Relaxed structures: amorphous As27Ge18Si13S37.4Se4.6

A learned potential made each cell by melting and quenching, and set its density. DFT then relaxed only the atoms.

A cell of the glass (As22Ge14S30Se4Si10), relaxed in r2SCAN-D3:
80
Lattice="12.9746 0 0 0 12.9746 0 0 0 12.9746" pbc="T T T"
As 1.188 2.213 0.087
S 11.426 12.599 0.096
Se 10.294 3.225 0.469
Si 2.004 9.921 0.54
As 0.626 4.515 0.663
Si 5.04 6.143 0.692
S 6.937 5.279 1.068
S 0.347 9.903 1.902
S 3.567 10.143 1.963
S 6.351 2.206 2.133
As 0.938 0.987 2.164
As 11.671 4.198 2.173
As 8.975 7.678 2.33
S 8.453 12.365 2.399
Ge 2.116 4.562 2.584
Se 3.746 6.342 2.589
S 7.068 8.965 2.556
Ge 7.743 3.947 2.901
S 10.208 9.509 3.105
As 12.025 2.069 3.335
Si 1.918 10.087 3.338
Si 6.914 0.563 3.373
As 2.671 2.293 3.397
Si 8.34 10.44 3.367
S 5.192 12.408 3.782
S 0.825 5.158 4.378
S 1.933 8.496 4.767
S 1.879 11.683 4.781
As 0.775 2.942 4.941
As 6.321 4.881 5.052
S 7.702 1.386 5.173
As 3.933 4.289 5.176
S 7.935 10.769 5.472
Ge 9.385 12.731 5.516
As 5.7 7.247 5.595
Ge 5.876 12.132 5.996
Si 2.409 10.089 6.141
As 9.247 6.739 6.64
As 3.61 6.295 6.659
S 4.494 9.994 6.674
S 3.868 2.893 6.939
Se 11.235 10.188 6.881
S 11.21 3.835 7.079
Si 6.56 4.884 7.421
As 7.061 7.184 7.699
As 0.138 4.796 7.825
S 9.186 0.23 8.014
S 1.548 10.124 8.038
S 8 3.487 8.116
Si 9.634 4.876 8.102
Ge 10.356 8.354 8.12
As 4.396 4.617 8.359
Se 12.542 7.102 8.774
Ge 10.7 11.595 8.759
S 5.625 0.562 8.884
Ge 3.729 10.225 9.02
S 7.168 10.531 9.026
Si 7.451 12.64 9.28
As 12.711 12.896 9.45
S 3.987 7.819 9.504
Ge 9.193 9.89 9.817
As 11.476 2.033 10.051
As 0.289 3.812 10.121
S 9.687 5.255 10.194
Ge 11.807 5.809 10.772
Ge 5.3 0.006 11.236
S 7.892 0.143 11.313
As 11.71 9.255 11.274
Si 3.827 7.499 11.562
Ge 12.758 11.559 11.593
S 4.916 2.222 11.841
S 3.893 5.387 12.012
As 9.531 9.88 12.175
S 1.97 11.616 12.198
Ge 7.052 2.532 12.272
Ge 11.859 1.725 12.436
S 1.909 8.099 12.396
Ge 9.134 7.452 12.736
As 11.707 7.318 12.813
S 5.447 8.093 12.815

A cell of the glass (As22Ge15S31Se4Si11), relaxed in r2SCAN-D3:
83
Lattice="13.1313 0 0 0 13.1313 0 0 0 13.1313" pbc="T T T"
S 7.075 5.794 0.029
As 12.506 8.658 0.344
S 10.68 7.33 0.503
Si 6.161 4.077 0.856
Si 11.791 5.554 0.873
Ge 5.197 6.753 0.874
S 4.196 4.775 1.3
S 0.744 5.933 1.388
S 0.654 11.688 1.488
Si 6.535 1.477 1.596
Si 8.058 12.783 1.616
As 5.214 10.052 2.011
Se 4.459 0.772 2.339
Ge 12.376 10.119 2.318
S 7.169 3.27 2.596
S 1.126 2.66 2.665
S 11.196 4.615 2.697
S 9.769 0.236 2.798
Si 0.179 4.533 2.948
As 2.216 8.716 2.85
As 5.777 7.851 2.969
As 6.928 11.401 3.154
As 8.68 9.731 3.423
As 10.538 11.37 3.546
As 3.486 10.7 3.635
As 0.115 8.781 4.141
As 3.728 7.277 4.243
Ge 4.852 1.357 4.64
Si 1.748 3.117 4.672
S 0.875 5.086 4.856
S 3.824 3.356 5.035
S 9.39 7.24 5.543
As 3.856 9.29 5.631
As 11.544 12.116 5.602
Ge 7.233 1.215 5.737
S 0.706 1.767 5.909
Ge 8.614 9.353 5.888
S 3.605 13.012 5.954
Ge 0.387 10.438 6.087
S 7.02 12.064 6.426
Ge 6.179 8.906 6.603
S 6.099 6.643 6.768
As 8.664 4.103 6.962
Si 8.193 6.379 7.048
Ge 10.466 10.581 7.194
Si 5.233 12.633 7.325
S 12.128 9.139 7.49
Ge 2.219 1.559 7.612
As 10.932 4.664 7.583
S 5.777 1.596 7.758
As 11.482 2.437 8.479
As 9.514 0.959 8.559
S 1.012 13.006 8.596
Se 3.132 8.197 8.744
S 4.349 11.539 8.849
Ge 5.235 9.412 8.923
S 8.684 7.177 9.005
As 7.412 4.003 9.107
Ge 10.279 11.749 9.442
As 7.308 1.591 9.509
As 10.462 5.933 9.686
S 8.027 11.272 9.693
Ge 2.27 3.169 10.082
Se 4.19 4.633 10.209
Si 1.683 0.001 10.606
As 10.378 2.142 10.633
Ge 3.133 6.735 10.598
As 9.076 4.236 10.832
S 3.312 1.315 10.931
S 0.946 6.436 10.953
Ge 5.574 9.36 11.452
S 2.102 11.217 11.454
S 13.11 0.51 11.832
Se 11.758 10.234 11.824
Si 7.644 11.149 11.774
S 5.583 11.574 12.044
Ge 1.075 4.496 12.158
S 7.662 9.06 12.293
S 11.909 4.176 12.412
As 3.791 8.114 12.538
Si 0.295 11.659 12.514
S 6.216 2.314 12.78
S 8.968 12.429 12.837

A cell of the glass (As22Ge15S30Se3Si11), relaxed in r2SCAN-D3:
81
Lattice="13.0127 0 0 0 13.0127 0 0 0 13.0127" pbc="T T T"
S 11.775 10.055 0.245
Ge 5.941 6.429 0.309
Ge 7.335 2.317 0.717
Ge 6.027 12.14 0.909
S 3.81 5.708 1.038
As 1.529 1.994 1.078
As 6.201 8.78 1.204
Se 4.976 1.484 1.26
As 12.635 3.507 1.506
S 6.791 5.476 2.612
S 12.943 12.319 2.625
As 4.415 9.57 2.727
S 12.879 6.816 2.769
S 9.497 11.216 2.759
As 8.205 0.044 3.133
S 10.021 1.408 3.068
Ge 4.553 5.528 3.104
S 9.437 7.395 3.229
Si 10.985 12.553 3.419
Ge 5.707 2.24 3.588
Ge 0.633 4.698 3.559
As 6.497 10.179 3.905
S 3.937 3.642 4.08
Si 7.748 6.636 4.244
Ge 11.318 6.649 4.283
Ge 4.381 7.674 4.303
S 4.513 0.243 4.662
Se 11.297 4.283 4.743
Si 0.35 12.571 4.7
Se 1.227 1.63 5.104
S 7.908 0.032 5.423
S 2.443 7.804 5.465
As 6.454 8.241 5.494
S 1.843 11.304 5.529
Si 6.098 11.922 5.465
S 11.436 12.303 5.509
S 7.942 5.064 5.637
Si 2.737 0.186 5.93
As 11.826 8.09 6.177
S 9.676 8.193 6.919
As 3.382 4.378 7.297
Ge 9.263 6.01 7.275
Ge 11.194 4.498 7.431
Si 3.034 7.588 7.494
S 5.716 11.387 7.461
As 5.018 6.257 7.561
As 6.227 2.478 7.752
S 2.917 0.611 7.979
Ge 12.32 6.584 8.196
Ge 5.114 0.374 8.307
As 1.729 5.895 8.432
S 2.638 9.385 8.584
As 8.205 1.526 8.902
As 4.417 3.392 9.35
Ge 9.493 3.607 9.435
As 8.101 5.636 9.396
As 5.07 5.708 10.007
S 11.01 10.976 10.224
As 0.841 2.516 10.44
Si 3.444 8.61 10.438
S 5.54 8.985 10.416
S 5.202 0.033 10.507
As 2.741 6.308 10.635
Si 6.935 1.229 10.913
As 12.429 4.448 10.91
S 11.584 7.532 10.922
Ge 9.468 6.756 11.091
Si 10.71 9.349 11.563
S 1.124 12.187 11.605
S 6.619 3.171 11.684
As 10.359 3.461 11.822
S 8.672 8.749 11.772
Si 12.104 11.686 11.918
Si 0.386 1.099 12.248
As 2.384 3.506 12.243
S 2.852 9.461 12.268
Ge 5.081 10.076 12.427
S 7.833 0.104 12.559
S 11.35 0.53 12.615
S 9.513 5.313 12.79
As 0.629 5.151 12.969

A cell of the glass (As22Ge14S30Se4Si10), relaxed in r2SCAN-D3:
80
Lattice="12.9746 0 0 0 12.9746 0 0 0 12.9746" pbc="T T T"
Ge 5.286 8.335 0.012
Si 0.876 12.113 0.088
S 6.054 12.323 0.156
S 11.899 11.27 0.388
Ge 0.035 9.184 0.655
S 0.725 1.111 0.913
S 2.081 10.595 0.885
S 6.955 2.617 1.069
S 10.445 3.437 1.089
S 6.071 6.677 1.366
Ge 5.626 10.465 1.36
Si 6.914 0.547 1.685
S 9.025 0.325 2.088
Si 8.815 2.443 2.096
S 7.674 9.975 2.222
S 2.834 4.343 2.715
S 0.406 6.816 2.921
Ge 10.667 4.659 3.117
Si 5.389 7.343 3.268
Se 3.376 8.381 3.38
Ge 4.269 10.624 3.439
S 5.85 0.439 3.501
As 9.541 6.965 3.499
As 10.93 9.067 3.652
Si 1.132 5.061 3.791
S 12.519 3.636 3.928
S 9.007 3.346 4.006
As 2.746 12.47 4.021
As 7.136 8.832 4.076
Si 3.746 4.573 4.631
S 5.58 5.702 4.642
Ge 12.688 7.906 4.815
Ge 7.436 12.351 4.86
S 5.805 10.366 5.151
As 0.926 11.687 5.449
S 4.397 2.77 5.478
S 2.099 5.444 5.688
As 9.447 6.293 5.85
As 10.283 10.163 5.762
As 1.194 9.321 6.22
As 11.851 6.245 6.453
As 3.072 12.428 6.459
S 6.679 0.485 6.949
As 8.927 8.446 6.927
Ge 2.874 1.921 6.966
As 0.608 2.873 7.186
As 12.168 9.961 7.53
As 10.684 0.797 7.631
Si 11.011 7.915 7.918
Ge 7.043 2.917 7.95
S 5.707 8.291 8.006
Se 9.806 2.976 8.155
As 7.5 11.748 8.186
As 3.723 7.318 8.57
As 12.943 0.961 8.654
S 4.039 2.169 8.877
As 0.816 4.344 9.164
Ge 9.447 12.631 9.458
S 5.798 11.511 9.634
S 10.387 6.899 9.693
Si 5.564 9.389 9.847
Ge 3.102 3.919 10.015
Se 10.107 10.435 9.979
S 6.981 2.673 10.206
As 3.228 9.124 10.232
As 4.621 5.872 10.387
As 12.592 2.621 10.461
Ge 9.208 2.903 10.615
S 1.649 12.63 11.14
S 0.13 8.64 11.207
S 9.72 0.812 11.331
S 6.855 8.563 11.361
Si 11.452 7.421 11.497
Si 1.3 1.642 11.889
As 3.267 7.35 11.954
Se 3.008 3.084 12.226
Ge 9.603 4.952 12.33
S 11.889 5.486 12.274
Ge 9.591 10.514 12.379
S 10.09 8.268 12.913

A cell of the glass (As22Ge15S31Se4Si11), relaxed in r2SCAN-D3:
83
Lattice="13.1313 0 0 0 13.1313 0 0 0 13.1313" pbc="T T T"
S 9.441 1.563 0.174
As 1.986 6.364 0.287
As 11.489 10.505 0.256
As 5.653 0.645 0.563
As 8.772 6.908 0.757
Ge 9.059 10.681 0.776
Ge 8.012 13.049 0.83
As 12.162 8.667 1.78
Se 5.459 11.264 1.973
Si 9.485 1.978 2.261
Ge 6.618 9.251 2.256
Ge 2.976 10.952 2.378
As 10.007 7.735 2.746
S 11.534 2.032 2.825
S 8.477 3.785 2.796
S 12.822 5.375 3.017
S 8.423 0.311 3.058
As 8.866 9.82 3.131
Se 3.222 8.66 3.405
S 13.001 9.798 3.568
S 3.201 4.894 3.7
S 5.52 2.197 4.001
Si 12.106 3.657 4.093
As 5.42 8.226 4.152
S 2.856 12.427 4.222
Si 7.34 3.18 4.51
Si 4.643 3.92 4.893
Ge 12.336 6.328 5.029
Se 0.699 2.558 5.104
S 6.482 5.111 5.122
Ge 11.734 8.803 5.178
As 6.143 10.351 5.322
Si 1.987 4.381 5.422
S 10.888 4.653 5.539
Ge 9.607 10.033 5.641
Ge 3.933 11.351 5.763
S 11.202 0.136 6.061
S 8.222 2.479 6.27
S 1.073 6.061 6.339
Ge 8.922 12.789 6.322
As 2.576 9.439 6.598
S 3.559 3.624 6.678
S 9.09 7.952 6.717
Ge 7.877 4.72 7.248
As 4.443 7.844 7.151
S 12.487 9.159 7.327
S 4.434 12.808 7.424
As 6.258 9.409 7.62
Si 11.12 0.34 8.151
Ge 10.659 8.288 8.27
S 9.161 12.862 8.637
S 5.95 4.545 8.656
Ge 4.776 11.042 8.744
S 11.579 2.353 8.823
S 11.205 6.224 8.992
As 2.469 10.183 8.986
S 12.677 12.454 9.232
As 3.422 7.974 9.418
S 1.897 2.043 9.579
As 2.582 5.629 9.746
Si 13.042 1.309 9.922
S 10.1 9.56 10.036
S 7.874 7.066 10.14
S 5.314 1.677 10.295
Si 7.062 5.085 10.34
S 8.92 4.001 10.478
Si 9.694 5.997 10.502
S 5.986 11.411 10.635
As 0.494 8.196 10.722
As 0.663 5.811 11.349
Si 4.993 13.062 11.496
Si 2.097 1.489 11.64
As 4.391 8.396 11.614
Ge 11.419 8.732 11.689
S 2.904 12.625 11.78
Ge 3.864 6.005 11.866
Se 13.034 1.403 12.217
Ge 5.286 2.675 12.318
As 6.007 4.981 12.452
As 10.758 6.516 12.532
As 2.059 8.762 12.626
S 3.052 2.903 12.897
As 7.537 8.882 13.094

A cell of the glass (As22Ge15S30Se4Si10), relaxed in r2SCAN-D3:
81
Lattice="13.0266 0 0 0 13.0266 0 0 0 13.0266" pbc="T T T"
S 8.663 0.489 0.046
Si 10.799 0.776 0.007
S 0.262 5.142 0.108
Ge 8.441 5.935 0.114
Si 1.123 7.059 0.272
S 6.839 7.48 0.407
Se 7.849 3.792 0.892
S 9.225 10.132 0.921
As 1.792 3.74 1.032
As 3.312 7.221 1.162
As 0.823 10.752 1.223
As 3.94 4.873 1.426
Se 4.841 10.594 1.371
Si 8.298 8.374 1.665
S 9.741 6.775 1.773
Se 11.949 0.559 2.03
As 0.208 8.489 1.988
S 3.075 0.994 2.537
Ge 2.841 10.261 2.58
Ge 9.241 10.662 3.163
S 8.801 1.442 3.263
As 2.274 7.964 3.284
S 7.58 9.039 3.547
Ge 11.294 8.826 3.675
Ge 12.626 2.193 3.757
As 3.669 4.714 3.872
Ge 2.298 2.541 3.996
S 10.966 3.866 4.021
As 6.117 4.323 4.066
As 6.078 12.772 4.163
Si 3.746 0.055 4.345
Ge 7.041 1.967 4.633
S 2.923 11.147 4.642
Si 9.957 2.076 4.897
S 12.196 6.899 4.952
S 12.522 10.118 5.133
S 11.713 1.073 5.541
As 8.513 6.633 5.542
As 4.725 7.47 5.579
S 3.017 1.412 5.827
Ge 11.639 4.905 6.229
As 6.278 5.585 6.238
As 6.359 11.378 6.174
S 8.474 2.202 6.406
Si 12.591 8.439 6.417
As 8.816 11.082 6.459
S 2.028 4.897 6.559
S 9.554 5.305 7.033
Si 2.887 6.741 7.02
Ge 8.831 8.669 7.069
S 1.384 8.289 7.505
Ge 5.183 8.334 7.873
As 6.488 0.073 7.958
Se 11.037 8.476 8.109
S 4.02 10.192 8.216
Ge 0.634 4.703 8.525
S 1.058 2.408 8.725
As 8.61 12.021 8.745
S 3.922 6.744 8.886
S 4.634 2.875 9.037
As 7.351 8.305 9.05
Ge 5.332 11.509 9.443
Ge 7.604 5.585 9.718
Ge 2.612 3.706 9.752
As 1.662 11.25 10.162
As 7.407 10.41 10.271
S 7.673 2.529 10.397
As 0.143 0.167 10.711
Si 5.67 3.276 10.847
S 9.41 5.957 11.183
As 3.736 12.178 11.204
S 5.814 5.34 11.272
S 0.874 8.106 11.482
Ge 2.62 2.673 11.994
S 10.838 2.657 12.011
S 11.57 12.108 11.998
Si 1.734 9.977 12.147
As 4.135 9.921 12.194
Si 8.711 2.473 12.288
S 1.261 0.951 12.502
S 4.807 2.201 12.479
